Relaxed structures: Mg on InP(001)

The contact is strained to fit the semiconductor's face, in one or more orientations, and the learned potential PET-MAD chose the terminations. DFT then relaxed each cell, with the semiconductor's middle held.

A periodic cell with two interfaces (In24Mg34P29), relaxed in r2SCAN:
87
Lattice="4.1745 4.1745 0 -8.349 4.1745 0 1.9211 1.3173 39.924" pbc="T T T"
P -4.174 2.087 0
P 0 2.087 0
P -4.175 6.262 0
In -2.087 2.087 1.476
In 2.087 2.087 1.476
In -2.087 6.262 1.476
P -6.262 4.175 2.952
P -2.087 4.175 2.952
P 2.087 4.175 2.952
In -4.174 4.174 4.428
In 0 4.175 4.428
In 4.174 4.174 4.428
P -0.005 2.088 5.9
P -4.171 6.261 5.9
P -0.007 6.262 5.9
In -2.095 2.1 7.378
In 2.087 2.079 7.372
In -2.09 6.256 7.392
P 2.083 4.175 8.823
P -6.26 4.175 8.856
P -2.102 4.173 8.874
In 0.015 4.188 10.318
In 4.158 4.183 10.305
In -4.192 4.169 10.372
P 0.016 2.1 11.923
P -4.191 6.276 11.893
P -0.038 6.25 11.889
Mg -2.129 2.711 13.223
Mg -6.235 5.686 13.322
Mg -2.125 6.233 13.383
Mg 3.688 4.1 13.509
Mg 0.46 4.329 13.674
Mg -0.008 6.855 15.785
Mg -2.737 8.208 15.838
Mg 2.673 5.428 15.911
Mg -1.635 4.323 15.97
Mg -4.401 5.736 16.068
Mg 1.158 2.826 16.213
Mg 3.479 3.669 18.289
Mg 0.676 5.046 18.286
Mg -2.064 6.439 18.291
Mg -0.905 2.516 18.638
Mg -3.648 3.887 18.599
Mg -6.426 5.268 18.677
Mg -1.358 4.686 20.716
Mg 1.479 3.275 20.795
Mg -4.13 6.018 20.779
Mg 4.033 4.883 21.103
Mg 1.231 6.289 21.095
Mg -1.57 7.678 21.258
Mg -0.529 2.972 23.08
Mg -3.363 4.162 23.277
Mg -6.203 5.758 23.35
Mg 1.962 4.717 23.652
Mg -0.8 5.84 23.718
Mg -3.539 7.364 23.806
P 4.078 5.461 24.987
P -4.451 5.44 25.194
Mg -0.068 3.79 25.988
Mg -0.117 7.28 26.245
Mg -6.485 5.451 26.688
Mg -2.473 5.616 26.659
Mg 2.344 5.393 26.804
P -2.225 3.426 27.944
P 1.831 3.357 28.068
P -2.182 7.589 28.112
In -4.349 7.55 29.518
In -0.181 3.427 29.61
In -0.127 7.567 29.612
P 3.983 5.472 31.034
P -4.323 5.497 31.061
P -0.164 5.493 31.099
In -6.439 5.487 32.505
In -2.259 5.504 32.557
In 1.934 5.477 32.552
P -2.252 3.402 34.021
P 1.921 3.386 34.018
P -2.255 7.594 34.021
In -0.166 3.404 35.496
In -4.341 7.579 35.496
In -0.166 7.579 35.496
P -4.341 5.492 36.972
P -0.166 5.492 36.972
P 4.008 5.492 36.972
In -6.428 5.492 38.448
In -2.253 5.492 38.448
In 1.921 5.492 38.448

A periodic cell with two interfaces (In48Mg67P56), relaxed in r2SCAN:
171
Lattice="4.1745 8.349 0 -8.349 8.349 0 -1.8636 -1.534 39.8506" pbc="T T T"
P 0 2.087 0
P -4.174 6.262 0
P 0 6.262 0
P -4.175 10.436 0
P 0 10.436 0
P -4.175 14.611 0
In -2.087 2.087 1.476
In -6.262 6.262 1.476
In -2.087 6.262 1.476
In 2.087 6.262 1.476
In -6.262 10.436 1.476
In -2.087 10.436 1.476
P -2.087 4.175 2.952
P -6.262 8.349 2.952
P -2.087 8.349 2.952
P 2.087 8.349 2.952
P -6.262 12.523 2.952
P -2.087 12.523 2.952
In -4.175 4.175 4.428
In 0 4.174 4.428
In -8.349 8.349 4.428
In -4.175 8.349 4.428
In 0 8.349 4.428
In -4.175 12.523 4.428
P 0.007 2.083 5.895
P -4.175 6.265 5.907
P -0.002 6.267 5.902
P -4.174 10.433 5.898
P -0.004 10.434 5.897
P -4.17 14.612 5.903
In -2.085 2.082 7.37
In -6.261 6.265 7.402
In -2.087 6.28 7.397
In 2.088 6.269 7.386
In -6.258 10.418 7.389
In -2.09 10.437 7.387
P -2.088 4.167 8.827
P -6.255 12.518 8.832
P -6.265 8.345 8.89
P -2.089 8.369 8.883
P 2.098 8.358 8.864
P -2.083 12.518 8.861
In -4.159 4.157 10.33
In 0.001 4.152 10.294
In -4.18 12.52 10.328
In -8.36 8.359 10.39
In -4.176 8.355 10.386
In 0.018 8.379 10.36
P -0.013 6.248 11.831
P 0.009 2.113 11.928
P -4.125 6.243 11.878
P -4.242 10.45 11.918
P 0.067 10.444 11.93
P -4.202 14.601 11.891
Mg -2.047 6.77 13.249
Mg -6.235 6.497 13.25
Mg 2.026 6.704 13.25
Mg -2.096 10.216 13.25
Mg -2.022 1.574 13.379
Mg -6.307 9.904 13.382
Mg -0.019 4.218 13.518
Mg -4.523 12.53 13.52
Mg -3.816 4.17 13.554
P -2.076 12.561 14.501
Mg -0.198 8.094 15.704
Mg -3.347 8.138 15.808
Mg 1.609 5.185 15.931
Mg 2.916 8.051 15.911
Mg -1.625 5.243 15.967
Mg -6.471 8.143 15.988
Mg 0.154 2.438 16.059
Mg -2.92 2.463 16.18
Mg -4.695 5.382 16.221
Mg -5.06 10.852 16.152
Mg -3.666 13.701 16.226
Mg -1.866 10.787 16.297
Mg -0.099 4.296 18.541
Mg -1.829 7.11 18.502
Mg 1.289 7.089 18.487
Mg -8.092 7.129 18.622
Mg -4.947 7.121 18.615
Mg -0.361 9.82 18.64
Mg -6.657 9.875 18.628
Mg -3.534 9.855 18.644
Mg -5.304 12.647 18.607
Mg -1.435 1.469 18.651
Mg -3.216 4.29 18.661
Mg -2.156 12.67 18.753
Mg 0.169 2.5 21.105
Mg -1.645 5.342 21.15
Mg 1.507 5.314 21.094
Mg -6.449 8.03 21.129
Mg -0.177 8.03 21.118
Mg -2.943 2.533 21.22
Mg -3.303 8.084 21.239
Mg -5.055 10.848 21.172
Mg -1.951 10.879 21.208
Mg -3.728 13.647 21.165
Mg -1.264 -0.249 21.253
Mg -4.753 5.31 21.28
Mg -0.147 4.347 23.517
Mg -6.603 9.771 23.61
Mg -0.536 9.829 23.589
Mg -5.355 12.663 23.646
Mg -7.971 7.03 23.66
Mg 1.312 6.995 23.702
Mg -4.889 7.129 23.81
Mg -2.265 12.711 23.775
Mg -3.297 4.438 23.902
Mg -1.767 7.068 23.86
Mg -3.546 9.946 23.909
Mg -1.472 1.503 23.962
P 0.418 2.719 25.402
P -3.397 2.443 25.507
In -5.244 15.39 26.146
Mg 0.215 8.324 26.301
Mg -5.477 10.759 26.278
Mg 0.785 5.036 26.486
Mg -6.482 7.055 26.539
Mg -3.22 6.615 26.61
Mg -1.563 11.115 26.569
Mg -1.462 2.561 27.069
P -5.172 13.011 27.594
P -5.352 5.046 27.703
P -1.936 8.785 27.817
P -6.015 9.047 28.13
P -1.906 0.35 28.241
In -0.662 4.837 29.066
Mg 2.21 6.354 29.227
Mg -6.114 11.36 29.232
Mg -3.215 13.129 29.257
In -3.53 4.767 29.503
In -3.884 8.854 29.554
In -0.001 8.9 29.575
In -8.096 8.895 29.678
P 0.228 2.809 30.91
P -8.139 6.677 30.925
P 0.161 6.689 30.911
P -3.928 11.097 30.854
P -4.001 2.674 30.973
P -3.94 6.798 31.051
In -1.892 2.634 32.426
In -6.056 6.812 32.466
In -1.882 6.812 32.521
In 2.301 6.785 32.476
In -6.004 11.015 32.461
In -1.902 11.02 32.46
P -1.862 0.546 33.914
P -1.86 4.699 33.949
P -6.047 8.917 33.924
P -1.86 8.927 33.946
P -6.048 4.739 33.957
P -6.035 13.072 33.96
In -3.951 4.728 35.423
In 0.224 4.728 35.423
In -8.125 8.902 35.423
In -3.951 8.902 35.423
In 0.224 8.902 35.423
In -3.951 13.077 35.423
P -3.951 2.641 36.899
P 0.224 2.641 36.899
P -8.125 6.815 36.899
P -3.951 6.815 36.899
P 0.224 6.815 36.899
P -3.951 10.99 36.899
In -1.864 2.641 38.375
In -6.038 6.815 38.375
In -1.864 6.815 38.375
In 2.311 6.815 38.375
In -6.038 10.99 38.375
In -1.864 10.99 38.375

A periodic cell with two interfaces (In40Mg56P48), relaxed in r2SCAN:
144
Lattice="4.1745 4.1745 0 -12.5235 8.349 0 -3.295 1.4362 40.1219" pbc="T T T"
P 0 2.087 0
P -8.349 6.262 0
P -4.175 6.262 0
P 0 6.262 0
P -8.349 10.436 0
In -2.087 2.087 1.476
In -6.262 6.262 1.476
In -2.087 6.262 1.476
In -10.436 10.436 1.476
In -6.262 10.436 1.476
P -6.262 4.175 2.952
P -2.087 4.175 2.952
P 2.087 4.175 2.952
P -10.436 8.349 2.952
P -6.262 8.349 2.952
In -4.175 4.175 4.428
In 0 4.175 4.428
In -12.523 8.349 4.428
In -8.349 8.349 4.428
In -4.174 8.349 4.428
P 0.008 2.086 5.9
P -8.35 6.262 5.901
P -4.183 6.265 5.903
P 0.005 6.265 5.898
P -8.339 10.436 5.902
In -2.08 2.087 7.373
In -6.268 6.279 7.383
In -2.087 6.268 7.363
In -10.427 10.434 7.376
In -6.255 10.435 7.384
P -6.281 4.182 8.836
P -2.063 4.185 8.832
P 2.097 4.174 8.838
P -10.413 8.348 8.85
P -6.268 8.358 8.879
In 0.019 4.148 10.332
In -4.171 4.186 10.257
In -12.507 8.351 10.301
In -4.174 8.393 10.342
In -8.352 8.359 10.367
P 0.028 2.072 11.844
P 0.091 6.292 11.799
P -4.23 6.265 11.878
P -8.38 6.272 11.975
P -8.386 10.466 11.956
Mg -2.007 5.78 12.958
Mg -2.048 1.941 13.274
Mg -6.293 6.702 13.386
Mg -6.261 9.953 13.439
Mg -10.555 10.995 13.391
Mg -12.116 8.377 13.525
Mg -4.619 4.137 13.562
Mg -3.678 8.3 13.738
Mg -8.898 8.447 13.697
P -2.337 4.046 14.709
Mg -9.838 12.741 15.928
Mg -0.28 3.552 16.131
Mg -5.633 7.988 16.051
Mg -10.855 9.187 16.078
Mg -7.881 10.151 16.123
Mg -6.146 4.872 16.2
Mg -8.719 6.728 16.234
Mg -2.849 6.034 16.27
Mg -3.746 2.721 16.392
Mg 1.214 4.944 18.571
Mg -3.763 8.307 18.557
Mg -6.229 9.969 18.684
Mg -8.732 11.65 18.667
Mg -6.918 6.987 18.795
Mg -9.412 8.678 18.771
Mg -12.005 10.347 18.768
Mg -2.006 3.634 18.891
Mg -4.412 5.338 18.859
Mg -1.291 6.604 18.919
Mg -1.33 1.313 21.176
Mg -0.148 4.092 21.186
Mg -6.243 4.689 21.21
Mg -8.76 6.359 21.217
Mg -5.128 7.521 21.201
Mg -7.589 9.182 21.22
Mg -11.341 8.014 21.287
Mg -10.108 10.84 21.274
Mg -3.855 2.914 21.528
Mg -2.658 5.788 21.593
Mg -9.379 8.461 23.472
Mg -1.815 3.458 23.684
Mg 1.102 4.887 23.724
Mg -6.9 6.845 23.715
Mg -3.556 8.047 23.779
Mg -11.717 10.262 23.753
Mg -6.071 9.78 23.941
Mg -4.544 4.981 24.083
Mg -8.691 11.613 24.056
Mg -1.369 6.282 24.699
P -13.719 9.809 25.329
P -9.762 9.822 25.52
Mg -5.348 7.984 26.337
Mg -9.506 7.352 26.383
Mg -1.194 3.738 26.594
Mg -6.857 5.38 26.579
Mg -3.539 5.595 26.892
Mg 1.003 5.614 26.963
Mg -7.731 9.809 26.951
Mg -11.738 9.733 27.055
P -7.446 7.54 28.099
P -3.353 7.72 28.2
P -3.234 3.541 28.302
P -11.553 7.638 28.343
P -11.748 11.882 28.339
In -5.419 3.51 29.706
In -9.548 11.857 29.742
In -9.469 7.665 29.813
In -5.388 7.707 29.761
In -1.236 3.546 29.919
P -5.396 5.599 31.221
P -1.221 5.667 31.305
P -13.742 9.746 31.286
P -9.541 9.78 31.256
P -5.38 9.759 31.285
In -7.457 5.593 32.734
In -3.327 5.624 32.732
In -11.636 9.768 32.727
In -7.471 9.79 32.746
In 0.875 5.611 32.759
P -3.295 3.536 34.221
P -11.64 7.697 34.228
P -7.469 7.689 34.214
P -3.299 7.697 34.229
P -11.647 11.858 34.218
In -5.382 3.523 35.694
In -1.208 3.523 35.694
In -9.557 7.698 35.694
In -5.382 7.698 35.694
In -9.557 11.872 35.694
P -5.382 5.611 37.17
P -1.208 5.611 37.17
P -13.731 9.785 37.17
P -9.557 9.785 37.17
P -5.382 9.785 37.17
In -7.469 5.611 38.646
In -3.295 5.611 38.646
In 0.88 5.611 38.646
In -11.644 9.785 38.646
In -7.469 9.785 38.646

A periodic cell with two interfaces (In47Mg61P57), relaxed in r2SCAN:
165
Lattice="4.1745 4.1745 0 -12.5235 12.5235 0 4.2006 -3.6604 38.5163" pbc="T T T"
P 0 2.087 0
P -4.174 6.262 0
P 0 6.262 0
P -8.349 10.436 0
P -4.175 10.436 0
P -8.349 14.611 0
In 2.087 2.087 1.476
In -2.087 6.262 1.476
In 2.087 6.262 1.476
In -6.262 10.436 1.476
In -2.087 10.436 1.476
In -6.262 14.611 1.476
P -2.087 4.174 2.952
P 2.087 4.174 2.952
P -6.262 8.349 2.952
P -2.087 8.349 2.952
P -10.436 12.524 2.952
P -6.262 12.523 2.952
In 0 4.174 4.428
In 4.174 4.174 4.428
In -4.175 8.349 4.428
In 0 8.349 4.428
In -8.349 12.523 4.428
In -4.174 12.524 4.428
P -0.005 2.086 5.912
P -4.176 6.257 5.9
P -0.005 6.262 5.897
P -8.308 10.443 5.907
P -4.164 10.44 5.912
P -8.386 14.607 5.901
In -6.265 14.578 7.278
In 2.067 2.128 7.403
In -2.093 6.249 7.374
In 2.071 6.292 7.376
In -6.226 10.384 7.418
In -2.074 10.45 7.399
P -2.067 8.325 8.847
P -2.084 4.182 8.882
P 2.025 4.223 8.858
P -6.298 8.326 8.897
P -10.511 12.5 8.857
P -6.18 12.537 8.886
In -4.177 8.301 10.267
In -0.001 8.266 10.341
In -8.341 12.525 10.324
In -0.023 4.196 10.409
In 4.02 4.346 10.416
Mg -6.254 14.589 10.411
Mg -4.07 12.434 10.486
P 4.195 2.162 11.786
P -4.167 10.324 11.892
P -8.454 10.48 11.873
P 0.086 2.18 11.959
P -4.219 6.175 11.967
P -0.019 6.224 12.049
Mg -6.305 10.568 13.214
Mg 2.205 1.604 13.257
Mg -1.99 2.434 13.362
Mg -3.871 8.298 13.357
Mg -6.332 14.813 13.44
Mg -6.45 6.746 13.481
Mg -0.578 8.305 13.472
Mg -2.122 5.695 13.647
Mg 0.599 4.162 14.27
Mg 3.826 4.102 14.66
P -6.295 12.628 14.665
Mg -8.347 9.216 15.63
Mg -5.541 8.651 15.752
Mg -2.443 7.997 15.855
Mg -4.504 5.869 16.057
Mg 0.515 7.19 16.052
Mg 2.086 1.796 16.28
Mg -0.803 2.519 16.413
Mg -7.467 14.011 16.37
Mg -6.214 11.327 16.865
Mg -3.13 10.569 17.127
Mg -1.723 5.385 17.187
Mg 1.33 4.615 17.386
Mg -9.233 11.546 17.642
Mg 4.375 4.029 17.739
Mg -4.43 7.874 18.34
Mg -7.461 8.973 18.53
Mg -1.354 8.364 18.806
Mg -2.5 3.1 19.003
Mg 3.38 1.637 19.296
Mg 0.486 2.418 19.318
Mg -6.208 13.396 19.353
Mg -5.025 10.515 19.723
Mg -0.368 5.322 20.006
Mg -3.222 5.867 20.124
Mg 2.655 4.536 20.294
Mg 1.503 -0.48 20.516
Mg -8.012 11.163 20.564
Mg -6.196 6.96 20.657
Mg -3.651 8.536 21.649
Mg -0.386 8.048 21.874
Mg 1.649 2.221 22.086
Mg -1.471 3.088 22.1
Mg 4.56 1.292 22.182
Mg -5.063 12.285 22.213
Mg -6.445 9.41 22.603
Mg 0.752 5.054 22.772
Mg 3.806 4.314 23.147
Mg -2.359 5.916 23.148
Mg 3.273 -1.334 23.363
P -2.136 8.457 23.71
Mg -2.557 10.964 23.927
P 1.983 0.685 24.141
P -6.437 13.422 24.159
Mg -6.262 11.081 25.033
Mg 1.737 3.003 25.095
Mg 1.982 6.174 25.138
Mg -4.244 8.665 25.188
Mg -0.115 8.673 25.295
Mg -0.823 4.698 25.478
Mg -8.376 9.028 25.462
Mg 4.127 1.046 25.858
Mg 4.5 4.211 26.168
P -4.098 10.895 26.506
P -4.242 6.64 26.599
P -0.24 2.498 26.715
P -8.192 11.177 26.74
P 0.008 6.668 26.795
In 1.974 -1.576 27.95
In 2.263 2.608 28.012
In -6.232 6.749 28.143
In -2.2 6.768 28.139
In -6.152 10.973 28.261
In 1.991 6.748 28.421
P 2.155 0.509 29.58
P 6.344 0.596 29.625
P -2.11 8.847 29.646
P 2.126 4.583 29.71
P -2.093 4.736 29.725
P -6.235 8.836 29.651
In 0.1 0.504 31.109
In 4.221 0.525 31.078
In -4.203 4.687 31.145
In -8.317 8.899 31.139
In -4.168 8.86 31.144
In 0.026 4.66 31.162
P 4.21 -1.542 32.613
P 0.023 2.575 32.624
P 4.212 2.596 32.611
P -4.158 6.774 32.625
P 0.023 6.771 32.619
P -4.149 10.961 32.61
In 2.113 -1.573 34.089
In -2.061 2.601 34.089
In 2.113 2.601 34.089
In -6.236 6.776 34.089
In -2.061 6.776 34.089
In -6.236 10.95 34.089
P 2.113 0.514 35.564
P 6.288 0.514 35.564
P -2.061 4.689 35.564
P 2.113 4.689 35.564
P -6.236 8.863 35.564
P -2.061 8.863 35.564
In 0.026 0.514 37.04
In 4.201 0.514 37.04
In -4.148 4.689 37.04
In 0.026 4.689 37.04
In -8.323 8.863 37.04
In -4.148 8.863 37.04
